Relaxed crystal structures

MgBe2N2 (P63/mmc), relaxed in r2SCAN:
{"group": "P6_3/mmc", "cell": {"a": 2.929, "c": 10.335}, "sites": [["Mg", "2b", 0, 0, 0.25], ["Be", "4f", "1/3", "2/3", 0.9362], ["N", "4f", "1/3", "2/3", 0.1093]]}

Be2TiN2 (P63/mmc), relaxed in r2SCAN:
{"group": "P6_3/mmc", "cell": {"a": 2.895, "c": 10.422}, "sites": [["Ti", "2b", 0, 0, 0.25], ["Be", "4f", "1/3", "2/3", 0.932], ["N", "4f", "1/3", "2/3", 0.1068]]}

Be2HfN2 (R-3m), relaxed in r2SCAN:
{"group": "R-3m", "cell": {"a": 2.878, "c": 21.767}, "sites": [["Hf", "3a", 0, 0, 0], ["Be", "6c", 0, 0, 0.4265], ["N", "6c", 0, 0, 0.2541]]}
